Relaxed point defects in CuAsSe (Pbcn)

Each is one defect in a periodic cell, named by the atoms that it adds and removes. Nearby atoms may have rearranged, and its site needn't be the most stable one. Unless it was free, the lattice is the bulk crystal's, which may come from another functional.

Se in place of one Cu atom (As48Cu47Se49, charge -1), relaxed in HSE06:
144
Lattice="0 -13.5713 0 11.7849 -6.7857 0 0 0 19.2654" pbc="T T T"
Se 3.895 -15.64 0.19
Se 3.944 -8.874 0.191
Se 1.935 -5.495 0.212
As 5.659 -12.4 0.329
As 0.146 -8.991 0.255
As 5.714 -5.58 0.31
As 0.181 -2.171 0.342
Se 1.845 -12.211 0.368
Cu 7.88 -16.012 0.586
Cu 9.761 -12.585 0.603
Cu 7.875 -9.244 0.617
Cu 9.785 -5.851 0.613
Cu 3.99 -8.56 2.519
Cu 1.926 -5.507 2.599
Cu 3.913 -2.282 2.568
As 11.566 -15.887 2.729
As 6.123 -12.559 2.8
As 11.576 -9.124 2.818
As 6.196 -5.736 2.763
Se 7.901 -15.985 2.981
Se 9.806 -12.509 2.987
Se 7.725 -9.297 2.986
Se 9.912 -5.887 3.004
Se 1.896 -3.262 3.441
As 0.28 -13.584 3.524
As 5.438 -10.28 3.529
As 0.08 -6.768 3.497
Se 4.037 -6.398 3.485
As 5.805 -3.426 3.51
Se 4.188 -13.686 3.576
Se 2.888 -11.486 3.579
Se 1.914 -9.111 3.731
Cu 9.858 -17.183 3.776
Cu 7.913 -13.725 3.801
Cu 9.748 -10.246 3.792
Cu 7.905 -7.061 3.764
Cu 2.158 -10.604 5.822
Cu 3.923 -7.024 5.815
Cu 1.944 -3.652 5.813
As 6.081 -17.054 6.048
Cu 3.928 -13.862 5.995
As 11.6 -13.691 6.033
As 6.019 -10.259 6.016
As 11.609 -6.905 6.039
Se 9.865 -16.856 6.159
Se 7.818 -13.457 6.183
Se 9.828 -10.092 6.187
Se 7.845 -6.677 6.15
Se 1.916 -5.919 6.596
Se 3.96 -2.584 6.633
Se 3.975 -9.26 6.68
Se 1.913 -12.79 6.78
As 5.708 -12.584 6.847
As 0.244 -9.26 6.777
As 5.731 -5.827 6.799
As 0.169 -2.435 6.807
Cu 7.83 -8.962 6.944
Cu 9.841 -19.136 6.959
Cu 7.866 -15.74 6.978
Cu 9.83 -12.371 6.981
Cu 1.983 -5.877 8.998
Cu 3.925 -2.498 9.019
Cu 3.903 -9.25 9.063
Cu 1.977 -12.712 9.166
As 11.603 -15.814 9.259
As 6.083 -12.392 9.309
As 11.598 -9.018 9.283
Se 7.84 -8.909 9.349
As 6.083 -5.621 9.283
Se 9.827 -19.07 9.364
Se 7.843 -15.687 9.376
Se 9.833 -12.297 9.382
As 5.715 -14.788 9.945
Se 3.95 -11.509 9.885
Se 1.937 -8.114 9.874
Se 3.952 -4.747 9.868
As 0.185 -4.608 9.938
Se 1.962 -1.408 9.918
As 0.177 -11.399 9.966
As 5.727 -8.007 9.953
Cu 7.878 -17.938 10.236
Cu 9.813 -14.553 10.219
Cu 7.889 -11.144 10.243
Cu 9.797 -7.753 10.208
Cu 3.945 -11.451 12.274
Cu 1.947 -8.058 12.269
Cu 3.948 -4.67 12.261
Cu 1.951 -1.298 12.309
As 11.59 -17.969 12.428
As 6.07 -14.578 12.42
As 11.599 -11.183 12.413
As 6.081 -7.793 12.427
Se 7.825 -17.889 12.627
Se 9.84 -14.493 12.614
Se 7.828 -11.101 12.635
Se 9.837 -7.709 12.608
Se 3.953 -13.733 13.08
Se 1.942 -10.34 13.063
Se 3.958 -6.951 13.068
Se 1.948 -3.583 13.091
As 0.159 -13.52 13.167
As 5.729 -10.129 13.183
As 0.159 -6.727 13.167
As 5.728 -3.344 13.178
Cu 9.814 -16.754 13.421
Cu 7.851 -13.376 13.424
Cu 9.824 -9.97 13.426
Cu 7.859 -6.589 13.434
Cu 1.96 -9.977 15.441
Cu 3.927 -6.571 15.448
Cu 3.916 -13.356 15.461
Cu 1.958 -3.172 15.461
As 6.055 -16.904 15.703
As 11.621 -13.502 15.692
As 6.049 -10.117 15.708
As 11.613 -6.72 15.684
Se 9.841 -17.09 15.796
Se 7.824 -13.724 15.798
Se 9.836 -10.326 15.805
Se 7.842 -6.934 15.808
Se 1.931 -7.699 16.23
Se 1.919 -14.472 16.264
Se 3.939 -11.089 16.272
Se 3.947 -4.306 16.25
As 0.17 -11.169 16.434
As 5.708 -7.778 16.446
As 5.698 -14.573 16.456
As 0.172 -4.375 16.461
Cu 9.828 -14.81 16.604
Cu 7.834 -11.449 16.606
Cu 9.837 -8.043 16.618
Cu 7.853 -4.651 16.601
Cu 1.969 -7.747 18.63
Cu 1.949 -14.398 18.665
Cu 3.803 -11.184 18.674
Cu 3.898 -4.335 18.652
As 11.575 -18.171 18.886
As 6.058 -14.77 18.93
As 11.594 -11.355 18.937
As 6.094 -7.969 18.914
Se 9.817 -14.828 18.994
Se 7.788 -11.485 18.994
Se 9.832 -8.096 19.005
Se 7.851 -4.691 18.997

Se in place of one Cu atom (As48Cu47Se49, atomic moments summing to 0.8 μB), relaxed in HSE06:
144
Lattice="0 -13.5713 0 11.7849 -6.7857 0 0 0 19.2654" pbc="T T T"
Se 3.897 -15.634 0.2
Se 3.944 -8.878 0.205
Se 1.936 -5.484 0.215
As 5.66 -12.397 0.329
As 0.162 -8.98 0.281
As 5.709 -5.571 0.296
As 0.18 -2.176 0.326
Se 1.867 -12.217 0.372
Cu 7.877 -16.012 0.583
Cu 9.765 -12.578 0.594
Cu 7.871 -9.235 0.596
Cu 9.787 -5.844 0.608
Cu 4.048 -8.654 2.559
Cu 1.913 -5.516 2.6
Cu 3.911 -2.267 2.573
As 11.533 -15.89 2.756
As 6.115 -12.582 2.806
As 11.584 -9.162 2.798
As 6.157 -5.755 2.752
Se 7.888 -16.025 2.981
Se 9.781 -12.545 2.984
Se 7.798 -9.287 2.984
Se 9.905 -5.902 3.002
Se 1.905 -3.266 3.446
As 0.26 -13.624 3.512
As 5.628 -10.239 3.544
As 0.066 -6.773 3.498
Se 4.004 -6.454 3.469
As 5.785 -3.444 3.512
Se 4.15 -13.657 3.588
Se 2.81 -11.467 3.568
Cu 9.843 -17.21 3.79
Cu 7.893 -13.768 3.801
Cu 9.791 -10.3 3.809
Se 1.909 -9.129 3.758
Cu 7.885 -7.036 3.767
Cu 2.024 -10.614 5.727
Cu 3.927 -7.034 5.817
Cu 1.942 -3.668 5.812
As 6.076 -17.069 6.046
Cu 3.957 -13.888 6.015
As 11.601 -13.691 6.046
As 11.597 -6.917 6.023
As 6.037 -10.259 6.055
Se 7.845 -6.693 6.15
Se 9.839 -16.867 6.168
Se 7.83 -13.458 6.177
Se 9.835 -10.093 6.188
Se 1.917 -5.93 6.602
Se 3.957 -2.601 6.64
Se 1.925 -12.774 6.705
Se 3.959 -9.287 6.65
As 0.196 -9.258 6.795
As 5.734 -5.837 6.804
As 0.178 -2.444 6.817
As 5.725 -12.593 6.857
Cu 9.839 -19.152 6.962
Cu 7.845 -15.739 6.982
Cu 9.836 -12.373 6.992
Cu 7.844 -8.965 6.965
Cu 3.914 -9.243 9.039
Cu 1.984 -5.88 9.005
Cu 3.928 -2.497 9.029
Cu 1.98 -12.67 9.093
As 11.606 -15.808 9.276
As 6.085 -12.39 9.319
As 11.599 -9.009 9.288
As 6.081 -5.617 9.285
Se 9.83 -19.07 9.364
Se 7.844 -15.688 9.373
Se 9.84 -12.291 9.384
Se 7.848 -8.909 9.364
Se 3.951 -11.498 9.877
Se 1.946 -8.118 9.871
Se 3.949 -4.747 9.872
As 0.193 -4.605 9.948
Se 1.964 -1.362 9.87
As 5.72 -14.787 9.956
As 0.176 -11.396 9.97
As 5.731 -8.003 9.953
Cu 7.88 -17.938 10.238
Cu 9.803 -14.544 10.226
Cu 7.894 -11.144 10.25
Cu 9.798 -7.749 10.222
Cu 3.945 -11.444 12.271
Cu 1.95 -8.061 12.27
Cu 3.948 -4.668 12.266
Cu 1.954 -1.278 12.271
As 11.592 -17.966 12.434
As 6.068 -14.57 12.428
As 11.602 -11.177 12.419
As 6.075 -7.787 12.427
Se 7.826 -17.885 12.627
Se 9.85 -14.489 12.617
Se 7.828 -11.102 12.64
Se 9.842 -7.701 12.617
Se 3.948 -13.724 13.076
Se 1.945 -10.339 13.064
Se 3.952 -6.948 13.072
Se 1.952 -3.556 13.068
As 0.165 -13.516 13.169
As 5.73 -10.124 13.184
As 0.169 -6.724 13.174
As 5.729 -3.339 13.178
Cu 9.814 -16.748 13.427
Cu 7.857 -13.376 13.432
Cu 9.822 -9.963 13.426
Cu 7.857 -6.582 13.433
Cu 1.961 -9.965 15.441
Cu 1.958 -3.155 15.444
Cu 3.917 -13.345 15.456
Cu 3.923 -6.557 15.45
As 6.052 -16.897 15.701
As 11.621 -13.496 15.696
As 6.048 -10.112 15.708
As 11.615 -6.711 15.687
Se 9.841 -17.084 15.802
Se 7.834 -13.719 15.807
Se 9.832 -10.317 15.805
Se 7.84 -6.926 15.808
Se 1.931 -7.693 16.236
Se 3.941 -4.293 16.246
Se 1.922 -14.465 16.263
Se 3.939 -11.083 16.268
As 0.172 -11.156 16.44
As 5.706 -7.769 16.441
As 0.173 -4.364 16.448
As 5.701 -14.561 16.45
Cu 9.833 -14.81 16.62
Cu 7.834 -11.442 16.607
Cu 9.835 -8.035 16.613
Cu 7.85 -4.643 16.598
Cu 1.981 -7.736 18.635
Cu 3.892 -4.32 18.645
Cu 1.954 -14.398 18.66
Cu 3.807 -11.178 18.663
As 11.589 -18.167 18.906
As 6.057 -14.767 18.925
As 11.595 -11.354 18.92
As 6.082 -7.963 18.911
Se 9.826 -14.831 19.012
Se 7.789 -11.479 19.001
Se 9.832 -8.088 19.004
Se 7.851 -4.688 18.995

One As vacancy (As47Cu48Se48, charge -1), relaxed in r2SCAN:
143
Lattice="0 -13.5713 0 11.7849 -6.7857 0 0 0 19.2654" pbc="T T T"
Se 3.957 -15.67 0.287
Se 2.037 -12.264 0.337
As 5.737 -12.336 0.295
As 0.258 -8.972 0.314
Se 3.94 -8.87 0.281
Se 1.996 -5.479 0.28
As 5.765 -5.543 0.288
As 0.233 -2.123 0.295
Cu 7.943 -15.994 0.522
Cu 7.954 -9.156 0.508
Cu 9.943 -19.272 0.566
Cu 9.844 -12.587 0.555
Cu 3.961 -15.685 2.681
Cu 2.003 -12.302 2.705
Cu 3.953 -8.903 2.676
Cu 1.989 -5.499 2.676
As 11.629 -15.912 2.797
As 6.108 -12.526 2.796
As 11.626 -9.118 2.794
As 6.113 -5.744 2.788
Se 7.893 -15.961 2.917
Se 9.863 -12.576 2.944
Se 7.891 -9.176 2.909
Se 9.851 -5.79 2.953
As 0.195 -13.54 3.544
Se 3.964 -13.427 3.493
As 5.753 -10.168 3.518
Se 1.981 -10.023 3.485
As 0.203 -6.771 3.549
Se 3.951 -6.634 3.467
As 5.759 -3.387 3.515
Se 1.978 -3.232 3.48
Cu 9.846 -17.087 3.748
Cu 7.898 -13.708 3.736
Cu 9.841 -10.301 3.739
Cu 7.897 -6.93 3.74
Cu 3.934 -13.733 5.873
Cu 1.993 -10.338 5.872
Cu 3.921 -6.93 5.856
Cu 1.989 -3.559 5.87
As 6.082 -16.967 6.069
Se 9.827 -16.827 6.143
As 11.625 -13.578 6.095
Se 7.859 -13.434 6.134
As 6.077 -10.178 6.076
Se 9.83 -10.033 6.131
As 11.626 -6.794 6.097
Se 7.862 -6.654 6.133
Se 1.984 -12.594 6.687
Se 3.951 -9.192 6.673
Se 1.977 -5.809 6.705
Se 3.954 -2.422 6.671
As 5.715 -12.547 6.809
As 0.204 -9.158 6.807
As 5.717 -5.765 6.789
As 0.204 -2.371 6.813
Cu 9.83 -19.094 6.941
Cu 7.867 -15.7 6.941
Cu 9.828 -12.298 6.929
Cu 7.866 -8.917 6.949
Cu 2.006 -12.61 9.085
Cu 3.888 -9.218 9.059
Cu 2.002 -5.855 9.103
Cu 3.902 -2.443 9.056
Se 9.824 -19.089 9.336
As 11.599 -15.778 9.301
Se 7.844 -15.698 9.328
As 6.08 -12.363 9.32
Se 9.81 -12.282 9.322
As 11.6 -8.987 9.308
Se 7.845 -8.918 9.34
As 6.083 -5.595 9.292
Se 3.925 -11.451 9.947
Se 3.935 -4.682 9.922
Se 1.985 -1.288 9.919
As 5.694 -14.782 9.958
As 0.201 -11.39 9.976
Se 1.972 -8.092 9.973
As 5.693 -8.003 9.963
As 0.197 -4.606 9.96
Cu 9.788 -14.532 10.121
Cu 7.885 -17.945 10.156
Cu 7.886 -11.154 10.208
Cu 9.788 -7.761 10.169
Cu 3.92 -4.696 12.321
Cu 1.968 -1.265 12.318
Cu 3.834 -11.402 12.352
Cu 1.958 -8.168 12.391
Se 7.821 -17.975 12.527
As 11.606 -18.002 12.472
As 6.07 -14.602 12.458
Se 9.815 -14.535 12.505
As 11.599 -11.228 12.452
As 6.064 -7.821 12.474
Se 7.841 -11.172 12.588
Se 9.804 -7.791 12.555
Se 3.932 -13.707 13.126
Se 1.969 -3.534 13.117
As 0.152 -13.605 13.203
As 5.702 -10.202 13.194
Se 3.916 -6.951 13.155
As 0.175 -6.809 13.178
As 5.71 -3.415 13.177
Cu 9.77 -16.781 13.29
Se 1.891 -10.381 13.297
Cu 7.876 -13.436 13.394
Cu 9.812 -10.032 13.381
Cu 7.869 -6.645 13.397
Cu 3.949 -13.353 15.529
Cu 2.003 -3.187 15.491
Se 9.76 -16.976 15.633
Cu 3.867 -6.633 15.574
As 11.685 -20.24 15.677
As 6.073 -16.97 15.722
As 11.646 -13.557 15.736
Se 7.892 -13.657 15.772
Se 9.851 -10.272 15.768
As 6.032 -10.199 15.751
Se 7.898 -6.91 15.78
Se 2.001 -14.519 16.309
Se 3.901 -11.101 16.298
Se 1.914 -7.83 16.281
Se 3.921 -4.351 16.313
As 5.738 -14.57 16.426
As 5.729 -7.783 16.44
As 0.211 -4.368 16.424
Cu 9.935 -7.993 16.524
Cu 7.93 -4.62 16.534
Cu 11.525 -18.104 16.553
Cu 9.832 -14.806 16.58
Cu 7.898 -11.406 16.581
Cu 2.019 -7.712 18.647
Cu 2.053 -14.466 18.683
Cu 3.931 -11.111 18.679
Cu 3.935 -4.334 18.697
As 11.718 -18.107 18.84
As 6.124 -14.758 18.919
As 11.63 -11.341 18.92
As 6.107 -7.962 18.918
Se 9.876 -7.982 18.949
Se 7.954 -4.657 18.945
Se 9.882 -14.836 18.968
Se 7.921 -11.422 18.967

One As vacancy (As47Cu48Se48, charge -3), relaxed in r2SCAN:
143
Lattice="0 -13.5713 0 11.7849 -6.7857 0 0 0 19.2654" pbc="T T T"
Se 3.946 -15.662 0.284
Se 2.016 -12.266 0.303
As 5.723 -12.326 0.273
As 0.252 -8.984 0.317
Se 3.943 -8.874 0.276
Se 1.993 -5.484 0.283
As 5.746 -5.54 0.283
As 0.239 -2.121 0.277
Cu 9.952 -19.265 0.543
Cu 7.926 -15.982 0.499
Cu 7.956 -9.143 0.5
Cu 9.848 -12.574 0.552
Cu 3.953 -15.681 2.68
Cu 1.998 -12.302 2.676
Cu 3.941 -8.903 2.671
Cu 1.977 -5.508 2.678
As 11.624 -15.893 2.796
As 6.104 -12.517 2.779
As 11.629 -9.111 2.78
As 6.104 -5.735 2.784
Se 7.892 -15.958 2.906
Se 9.862 -12.566 2.948
Se 7.893 -9.164 2.91
Se 9.853 -5.783 2.94
As 0.195 -13.538 3.53
Se 3.962 -13.418 3.494
As 5.75 -10.16 3.506
Se 1.972 -10.025 3.487
Se 3.945 -6.633 3.475
As 5.755 -3.379 3.512
Se 1.975 -3.235 3.484
As 0.197 -6.768 3.566
Cu 9.846 -17.082 3.739
Cu 7.891 -13.703 3.722
Cu 9.846 -10.292 3.733
Cu 7.892 -6.913 3.73
Cu 3.933 -13.721 5.874
Cu 1.99 -10.323 5.875
Cu 3.918 -6.929 5.863
Cu 1.988 -3.549 5.874
As 6.085 -16.966 6.07
Se 9.829 -16.821 6.14
As 11.628 -13.569 6.111
Se 7.856 -13.429 6.124
As 6.082 -10.175 6.071
Se 9.832 -10.029 6.129
As 11.631 -6.791 6.092
Se 7.86 -6.646 6.127
Se 1.984 -12.582 6.694
Se 3.955 -9.192 6.681
Se 1.981 -5.797 6.725
Se 3.957 -2.417 6.673
As 5.714 -12.537 6.816
As 0.203 -9.147 6.82
As 5.712 -5.759 6.796
As 0.206 -2.362 6.819
Cu 9.834 -19.092 6.937
Cu 7.867 -15.696 6.944
Cu 9.824 -12.295 6.935
Cu 7.867 -8.912 6.948
Cu 2.005 -12.606 9.095
Cu 3.893 -9.216 9.073
Cu 2.003 -5.85 9.127
Cu 3.911 -2.44 9.06
Se 9.828 -19.091 9.332
As 11.606 -15.781 9.317
Se 7.85 -15.699 9.332
As 6.095 -12.37 9.322
Se 9.815 -12.289 9.326
As 11.608 -8.991 9.316
Se 7.846 -8.916 9.338
As 6.102 -5.596 9.296
Se 3.937 -11.457 9.944
Se 3.951 -4.683 9.923
Se 1.995 -1.287 9.917
As 5.7 -14.784 9.967
As 0.206 -11.389 9.983
Se 1.979 -8.089 9.992
As 5.696 -8 9.973
As 0.197 -4.605 9.978
Cu 9.793 -14.539 10.143
Cu 7.895 -17.944 10.175
Cu 7.895 -11.153 10.213
Cu 9.794 -7.767 10.165
Cu 3.929 -4.702 12.324
Cu 1.979 -1.258 12.325
Cu 3.853 -11.409 12.35
Cu 1.959 -8.181 12.42
Se 7.824 -17.985 12.542
As 11.589 -18.021 12.477
As 6.089 -14.622 12.467
Se 9.82 -14.541 12.523
As 11.6 -11.242 12.473
As 6.083 -7.83 12.482
Se 9.823 -7.805 12.544
Se 7.842 -11.172 12.591
Se 3.954 -13.714 13.126
Se 1.977 -3.539 13.103
As 0.169 -13.607 13.204
As 5.712 -10.201 13.201
Se 3.928 -6.961 13.151
As 0.178 -6.816 13.2
As 5.716 -3.426 13.189
Cu 9.766 -16.8 13.302
Se 1.894 -10.412 13.282
Cu 7.879 -13.442 13.398
Cu 9.814 -10.04 13.391
Cu 7.891 -6.66 13.402
Cu 3.938 -13.341 15.54
Cu 1.998 -3.233 15.488
Cu 3.835 -6.69 15.575
As 11.702 -20.221 15.676
As 6.077 -17.002 15.74
Se 9.746 -16.924 15.658
Se 7.846 -13.625 15.782
As 11.629 -13.577 15.761
Se 9.858 -10.292 15.776
As 6.053 -10.188 15.764
Se 7.906 -6.905 15.787
Se 2.003 -14.561 16.259
Se 3.899 -11.08 16.265
Se 1.888 -7.882 16.288
Se 3.912 -4.401 16.304
As 5.71 -14.595 16.413
As 5.728 -7.787 16.431
As 0.214 -4.399 16.42
Cu 11.52 -18.106 16.514
Cu 9.946 -7.991 16.492
Cu 9.789 -14.759 16.588
Cu 7.9 -11.395 16.597
Cu 7.945 -4.613 16.559
Cu 2.046 -14.472 18.632
Cu 3.913 -11.111 18.643
Cu 2.013 -7.722 18.651
Cu 3.92 -4.326 18.693
As 11.699 -18.081 18.794
As 6.115 -14.746 18.906
As 11.632 -11.336 18.916
As 6.112 -7.952 18.917
Se 9.884 -7.974 18.928
Se 9.88 -14.82 18.98
Se 7.922 -11.412 18.985
Se 7.947 -4.66 18.964

One As vacancy (As47Cu48Se48, charge -2, atomic moments summing to 0.8 μB), relaxed in r2SCAN:
143
Lattice="0 -13.5713 0 11.7849 -6.7857 0 0 0 19.2654" pbc="T T T"
Se 3.947 -15.671 0.283
Se 2.022 -12.275 0.317
As 5.725 -12.336 0.284
As 0.249 -8.975 0.314
Se 3.935 -8.879 0.276
Se 1.991 -5.491 0.279
As 5.75 -5.547 0.288
As 0.229 -2.131 0.29
Cu 7.926 -15.998 0.51
Cu 7.947 -9.15 0.506
Cu 9.937 -19.281 0.569
Cu 9.843 -12.587 0.553
Cu 3.952 -15.69 2.678
Cu 1.997 -12.308 2.685
Cu 3.942 -8.909 2.671
Cu 1.982 -5.514 2.674
As 11.626 -15.91 2.795
As 6.102 -12.528 2.787
As 11.626 -9.122 2.79
As 6.107 -5.746 2.788
Se 7.89 -15.966 2.912
Se 9.86 -12.575 2.946
Se 7.887 -9.175 2.911
Se 9.849 -5.792 2.956
As 0.193 -13.545 3.537
Se 3.958 -13.429 3.49
As 5.747 -10.171 3.511
Se 1.975 -10.032 3.487
Se 3.947 -6.64 3.472
As 5.753 -3.388 3.512
Se 1.974 -3.244 3.481
As 0.197 -6.776 3.554
Cu 9.845 -17.088 3.743
Cu 7.891 -13.711 3.725
Cu 9.84 -10.302 3.736
Cu 7.891 -6.929 3.741
Cu 3.932 -13.727 5.872
Cu 1.991 -10.33 5.873
Cu 3.918 -6.929 5.86
Cu 1.988 -3.555 5.872
As 6.08 -16.967 6.069
Se 9.827 -16.823 6.142
As 11.623 -13.571 6.099
Se 7.857 -13.432 6.126
As 6.076 -10.177 6.073
Se 9.829 -10.029 6.129
As 11.63 -6.793 6.095
Se 7.859 -6.649 6.133
Se 1.984 -12.587 6.692
Se 3.951 -9.191 6.677
Se 1.977 -5.804 6.715
Se 3.952 -2.418 6.672
As 5.715 -12.544 6.812
As 0.204 -9.15 6.812
As 5.713 -5.761 6.794
As 0.205 -2.367 6.815
Cu 9.832 -19.092 6.938
Cu 7.864 -15.698 6.94
Cu 9.824 -12.294 6.93
Cu 7.863 -8.915 6.949
Cu 2.005 -12.601 9.092
Cu 3.891 -9.213 9.066
Cu 2.006 -5.85 9.115
Cu 3.906 -2.435 9.058
Se 9.825 -19.087 9.332
As 11.6 -15.775 9.308
Se 7.848 -15.695 9.328
As 6.087 -12.365 9.322
Se 9.812 -12.276 9.322
As 11.602 -8.984 9.312
Se 7.847 -8.913 9.339
As 6.09 -5.593 9.295
Se 3.932 -11.449 9.948
Se 3.944 -4.674 9.924
Se 1.989 -1.281 9.917
As 5.699 -14.782 9.964
As 0.201 -11.386 9.98
Se 1.975 -8.087 9.983
As 5.695 -7.999 9.968
As 0.201 -4.602 9.966
Cu 9.788 -14.528 10.125
Cu 7.89 -17.941 10.16
Cu 7.89 -11.149 10.212
Cu 9.79 -7.759 10.168
Cu 3.924 -4.693 12.324
Cu 1.973 -1.252 12.321
Cu 3.847 -11.401 12.356
Cu 1.962 -8.165 12.408
Se 7.824 -17.977 12.53
As 11.599 -18.002 12.475
As 6.078 -14.608 12.465
Se 9.814 -14.534 12.509
As 11.6 -11.229 12.46
As 6.072 -7.82 12.479
Se 7.845 -11.167 12.591
Se 9.813 -7.793 12.552
Se 3.943 -13.705 13.13
Se 1.972 -3.528 13.11
As 0.16 -13.598 13.2
As 5.71 -10.197 13.199
Se 3.924 -6.948 13.162
As 0.174 -6.809 13.185
As 5.715 -3.419 13.183
Cu 9.766 -16.785 13.297
Se 1.895 -10.389 13.287
Cu 7.877 -13.433 13.396
Cu 9.816 -10.031 13.387
Cu 7.879 -6.648 13.398
Cu 3.944 -13.344 15.541
Cu 2.004 -3.201 15.492
Se 9.752 -16.959 15.647
Cu 3.843 -6.669 15.591
As 11.683 -20.228 15.674
As 6.073 -16.988 15.733
As 11.635 -13.565 15.744
Se 7.867 -13.644 15.776
Se 9.855 -10.282 15.774
As 6.041 -10.194 15.759
Se 7.899 -6.909 15.78
Se 1.997 -14.531 16.287
Se 3.898 -11.087 16.282
Se 1.892 -7.867 16.276
Se 3.913 -4.377 16.309
As 5.721 -14.584 16.423
As 5.728 -7.789 16.438
As 0.215 -4.383 16.421
Cu 9.935 -7.992 16.509
Cu 11.507 -18.113 16.566
Cu 9.81 -14.788 16.58
Cu 7.899 -11.401 16.589
Cu 7.939 -4.623 16.551
Cu 2.015 -7.722 18.635
Cu 2.04 -14.48 18.664
Cu 3.915 -11.12 18.662
Cu 3.924 -4.337 18.696
As 11.7 -18.098 18.846
As 6.116 -14.757 18.915
As 11.629 -11.346 18.917
As 6.102 -7.959 18.92
Se 9.875 -7.982 18.941
Se 9.872 -14.834 18.97
Se 7.918 -11.42 18.978
Se 7.946 -4.668 18.959

One As vacancy (As47Cu48Se48, charge -1), relaxed in HSE06:
143
Lattice="0 -13.5713 0 11.7849 -6.7857 0 0 0 19.2654" pbc="T T T"
Se 3.981 -15.631 0.226
Se 3.974 -8.837 0.23
Se 1.982 -5.451 0.23
As 5.744 -12.348 0.301
Se 2.037 -12.24 0.326
As 0.255 -8.989 0.334
As 5.782 -5.556 0.285
As 0.213 -2.14 0.304
Cu 7.935 -16.024 0.582
Cu 9.857 -12.627 0.597
Cu 7.941 -9.198 0.583
Cu 9.943 -5.726 0.619
Cu 3.967 -15.689 2.623
Cu 3.96 -8.895 2.625
Cu 1.97 -5.505 2.625
Cu 1.992 -12.313 2.698
As 11.641 -15.944 2.788
As 6.111 -12.556 2.782
As 11.635 -9.154 2.779
As 6.118 -5.773 2.768
Se 7.866 -16.034 2.981
Se 9.885 -12.644 2.994
Se 7.858 -9.253 2.983
Se 9.86 -5.863 3.016
Se 3.979 -6.61 3.416
Se 1.963 -3.226 3.442
Se 4 -13.425 3.459
As 5.748 -10.226 3.534
Se 1.97 -10.009 3.455
As 5.76 -3.445 3.525
As 0.176 -13.607 3.562
As 0.194 -6.832 3.56
Cu 9.861 -17.147 3.799
Cu 7.889 -13.766 3.792
Cu 9.853 -10.361 3.789
Cu 7.878 -6.994 3.8
Cu 3.952 -13.795 5.826
Cu 1.981 -10.393 5.828
Cu 3.938 -6.994 5.795
Cu 1.978 -3.618 5.822
As 6.074 -17.032 6.053
As 11.64 -13.636 6.074
As 6.068 -10.237 6.065
As 11.64 -6.856 6.084
Se 9.854 -16.817 6.185
Se 7.839 -13.423 6.178
Se 9.85 -10.019 6.167
Se 7.842 -6.644 6.181
Se 1.966 -12.664 6.625
Se 3.973 -9.26 6.626
Se 1.963 -5.883 6.645
Se 3.978 -2.494 6.62
As 5.719 -12.575 6.829
As 0.202 -9.185 6.829
As 5.718 -5.799 6.805
As 0.199 -2.406 6.83
Cu 9.848 -19.101 6.982
Cu 7.854 -15.707 6.979
Cu 9.846 -12.302 6.956
Cu 7.852 -8.923 6.992
Cu 1.995 -12.624 9.022
Cu 3.895 -9.233 9.023
Cu 1.994 -5.889 9.044
Cu 3.915 -2.464 9.015
As 11.618 -15.782 9.302
As 6.071 -12.369 9.312
As 11.615 -8.994 9.302
As 6.073 -5.602 9.282
Se 9.848 -19.051 9.38
Se 7.838 -15.653 9.37
Se 9.834 -12.235 9.351
Se 7.832 -8.876 9.386
Se 3.942 -11.479 9.901
Se 3.951 -4.712 9.878
Se 1.968 -1.308 9.867
As 5.711 -14.766 9.962
As 0.197 -11.371 9.973
Se 1.954 -8.119 9.959
As 5.706 -7.986 9.971
As 0.194 -4.595 9.961
Cu 7.876 -17.914 10.195
Cu 9.811 -14.492 10.167
Cu 7.879 -11.123 10.248
Cu 9.804 -7.728 10.228
Cu 3.839 -11.378 12.307
Cu 3.921 -4.688 12.277
Cu 1.956 -1.24 12.267
As 11.621 -17.97 12.444
As 6.065 -14.565 12.437
As 11.611 -11.199 12.435
Cu 1.957 -8.196 12.396
Se 9.844 -14.441 12.55
As 6.061 -7.784 12.455
Se 7.775 -17.915 12.566
Se 7.813 -11.105 12.638
Se 9.824 -7.728 12.617
Se 3.953 -13.703 13.082
Se 3.938 -6.955 13.116
Se 1.943 -3.524 13.072
As 0.136 -13.54 13.208
As 5.71 -10.133 13.207
As 0.178 -6.751 13.202
As 5.704 -3.343 13.177
Cu 9.772 -16.71 13.251
Se 1.871 -10.411 13.311
Cu 7.864 -13.378 13.445
Cu 9.821 -9.986 13.424
Cu 7.857 -6.589 13.446
Cu 1.975 -3.115 15.441
Cu 3.953 -13.283 15.474
Cu 3.85 -6.603 15.535
Se 9.766 -16.995 15.589
As 11.667 -20.185 15.663
As 6.051 -16.909 15.696
As 11.645 -13.506 15.729
As 6.032 -10.138 15.736
Se 7.88 -13.687 15.817
Se 9.868 -10.279 15.808
Se 7.865 -6.928 15.817
Se 3.911 -11.009 16.229
Se 1.874 -7.81 16.225
Se 3.932 -4.281 16.248
Se 1.958 -14.425 16.254
As 5.742 -14.534 16.44
As 0.202 -4.344 16.444
As 5.728 -7.76 16.457
Cu 7.932 -4.613 16.521
Cu 11.552 -18.005 16.596
Cu 9.854 -14.849 16.62
Cu 7.885 -11.406 16.627
Cu 9.94 -7.986 16.577
Cu 2.034 -14.433 18.638
Cu 3.934 -11.092 18.624
Cu 2.014 -7.69 18.61
Cu 3.949 -4.31 18.646
As 11.734 -18.112 18.894
As 6.122 -14.746 18.912
As 11.643 -11.333 18.915
As 6.115 -7.956 18.915
Se 9.908 -14.888 19.006
Se 7.901 -11.469 19.019
Se 9.879 -8.018 19.002
Se 7.93 -4.687 18.956
